Relaxed structures: R-3m CuInO2(11-20) on P42/mnm Bi2MgO6(110)

2 cells of CuInO2(11-20) on 1 of Bi2MgO6(110), with [2-201] along [1-10]; the film is strained by +4.3% and −3.4% in the plane and +0.5% along its normal. The learned potential PET-MAD placed the film on the substrate, for up to three pairs of terminations. DFT then relaxed up to 6 Å on each side of the interface, with the rest of the substrate held and the rest of the film rigid, and the same atoms of each slab alone.

The strained slab of R-3m CuInO2(11-20) alone (28 Cu, 28 In and 56 O atoms), relaxed in r2SCAN+rVV10:
112
Lattice="6.825 0 0 0 9.7636 0 0 0 34.56" pbc="T T F"
O 6.736 0.228 6.531
O 0.156 3.331 6.531
O 3.324 5.109 6.531
O 3.569 8.213 6.531
Cu 1.74 4.22 6.624
Cu 5.152 9.102 6.623
In 5.152 4.22 6.7
In 1.74 9.102 6.7
In 0.033 1.779 8.085
In 3.446 6.661 8.085
O 1.974 0.775 8.249
O 4.917 2.783 8.248
O 5.387 5.657 8.249
O 1.504 7.665 8.248
Cu 3.445 1.779 8.31
Cu 0.033 6.661 8.31
O 6.614 0.397 9.81
O 0.278 3.161 9.811
Cu 1.74 4.219 9.807
O 3.201 5.279 9.81
O 3.69 8.042 9.811
Cu 5.152 9.101 9.807
In 5.152 4.22 9.87
In 1.739 9.101 9.87
O 1.982 0.723 11.479
In 0.034 1.779 11.479
Cu 3.442 1.784 11.479
O 4.907 2.834 11.479
O 5.394 5.605 11.479
Cu 0.029 6.665 11.479
In 3.446 6.66 11.479
O 1.494 7.716 11.479
O 6.613 0.394 13.136
O 0.276 3.164 13.137
Cu 1.735 4.224 13.136
In 5.152 4.22 13.137
O 3.201 5.275 13.136
O 3.688 8.046 13.137
In 1.74 9.101 13.137
Cu 5.148 9.106 13.136
O 1.982 0.723 14.794
In 0.034 1.779 14.794
Cu 3.442 1.784 14.794
O 4.907 2.834 14.793
O 5.394 5.605 14.794
Cu 0.029 6.665 14.794
In 3.446 6.66 14.794
O 1.494 7.716 14.793
O 6.613 0.394 16.451
O 0.276 3.164 16.451
Cu 1.735 4.224 16.451
In 5.152 4.22 16.451
O 3.201 5.275 16.451
O 3.688 8.046 16.451
In 1.74 9.101 16.451
Cu 5.148 9.106 16.451
O 1.982 0.723 18.108
In 0.034 1.779 18.109
Cu 3.442 1.784 18.108
O 4.907 2.834 18.108
O 5.394 5.605 18.108
Cu 0.029 6.665 18.108
In 3.446 6.66 18.109
O 1.494 7.716 18.108
O 6.613 0.394 19.765
O 0.276 3.164 19.766
Cu 1.735 4.224 19.766
In 5.152 4.22 19.766
O 3.201 5.275 19.765
O 3.688 8.046 19.766
In 1.74 9.101 19.766
Cu 5.148 9.106 19.766
O 1.982 0.723 21.423
In 0.034 1.779 21.423
Cu 3.442 1.784 21.423
O 4.907 2.834 21.422
O 5.394 5.605 21.423
Cu 0.029 6.665 21.423
In 3.446 6.66 21.423
O 1.494 7.716 21.422
O 6.613 0.394 23.08
O 0.276 3.164 23.08
Cu 1.735 4.224 23.08
In 5.152 4.22 23.081
O 3.201 5.275 23.08
O 3.688 8.046 23.08
In 1.74 9.101 23.081
Cu 5.148 9.106 23.08
O 1.987 0.719 24.74
In 0.035 1.779 24.698
Cu 3.446 1.778 24.735
O 4.906 2.837 24.741
O 5.399 5.601 24.74
Cu 0.034 6.66 24.735
In 3.448 6.66 24.698
O 1.494 7.718 24.741
Cu 1.737 4.222 26.241
Cu 5.15 9.104 26.241
O 6.623 0.343 26.305
O 0.268 3.214 26.304
O 3.211 5.224 26.305
O 3.68 8.096 26.304
In 5.152 4.219 26.482
In 1.74 9.101 26.482
In 0.034 1.778 27.875
Cu 3.444 1.78 27.934
Cu 0.032 6.662 27.934
In 3.447 6.66 27.875
O 1.863 0.882 28.022
O 5.029 2.67 28.02
O 5.275 5.764 28.022
O 1.617 7.552 28.02
